Relaxed point defects in OsTe2Pt2Sb2As2 (Pbca)

Each is one defect in a periodic cell, named by the atoms that it adds and removes. Nearby atoms may have rearranged, and its site needn't be the most stable one. Unless it was free, the lattice is the bulk crystal's, which may come from another functional.

One Sb vacancy (As16Os8Pt16Sb15Te16), relaxed in r2SCAN+rVV10:
71
Lattice="6.3193 -6.3181 0 -12.6387 0 0 0 0 -18.8855" pbc="T T T"
Os 6.287 -6.304 -18.875
Os -3.187 -3.143 -18.877
Os 3.141 -3.146 -18.878
Te -7.163 -3.972 -18.064
Te -0.849 -3.96 -18.095
Te -2.406 -0.807 -18.061
Te -8.645 -0.821 -18.05
Sb 2.368 -3.921 -16.433
Sb -3.959 -3.819 -16.422
Sb -11.884 -0.713 -16.437
Pt -3.102 -6.299 -15.629
Pt -6.418 -3.222 -15.596
Pt -0.059 -3.182 -15.631
Pt -3.074 -0.009 -15.59
As -0.595 -5.73 -15.153
As 5.534 -5.56 -14.887
As -8.734 -2.396 -14.933
As -2.38 -2.387 -14.913
As -5.537 -2.373 -13.46
As -3.906 -5.523 -13.42
As 2.403 -5.532 -13.413
As 0.767 -2.391 -13.419
Pt -6.264 -0.016 -12.774
Pt -3.2 -3.16 -12.701
Pt 3.115 -3.161 -12.704
Pt -12.579 -0.012 -12.704
Sb -7.052 -3.857 -11.901
Sb -0.751 -3.906 -11.924
Sb -8.71 -0.709 -11.913
Sb -2.402 -0.714 -11.886
Te -5.497 -0.829 -10.252
Te -3.968 -3.986 -10.238
Te 2.353 -3.988 -10.239
Te 0.829 -0.833 -10.234
Os -6.31 -3.164 -9.438
Os 0.01 -3.17 -9.449
Os -9.467 -0.005 -9.445
Os -3.151 -0.004 -9.438
Te -0.803 -5.505 -8.655
Te -8.656 -2.341 -8.651
Te -2.337 -2.344 -8.653
Te -7.124 -5.502 -8.65
Sb -3.901 -5.601 -6.994
Sb 2.413 -5.601 -6.991
Sb -5.565 -2.438 -6.988
Sb 0.752 -2.443 -6.997
Pt -0.042 -6.312 -6.17
Pt 6.283 -6.314 -6.179
Pt -9.433 -3.153 -6.18
Pt -3.113 -3.156 -6.178
As -7.083 -3.94 -5.475
As -0.767 -3.935 -5.474
As -8.712 -0.781 -5.47
As -2.387 -0.78 -5.48
As 2.393 -3.928 -3.955
As 0.767 -0.771 -3.95
As -3.931 -3.934 -3.949
As -5.544 -0.78 -3.946
Pt 3.115 -6.305 -3.261
Pt -3.212 -6.311 -3.239
Pt -6.278 -3.145 -3.246
Pt 0.045 -3.139 -3.245
Sb -0.751 -5.589 -2.442
Sb 5.561 -5.583 -2.436
Sb -8.732 -2.433 -2.431
Sb -2.42 -2.428 -2.435
Te -3.988 -5.492 -0.759
Te 2.327 -5.467 -0.807
Te 0.8 -2.313 -0.778
Te -5.526 -2.306 -0.742
Os -0.033 -6.258 -0.047
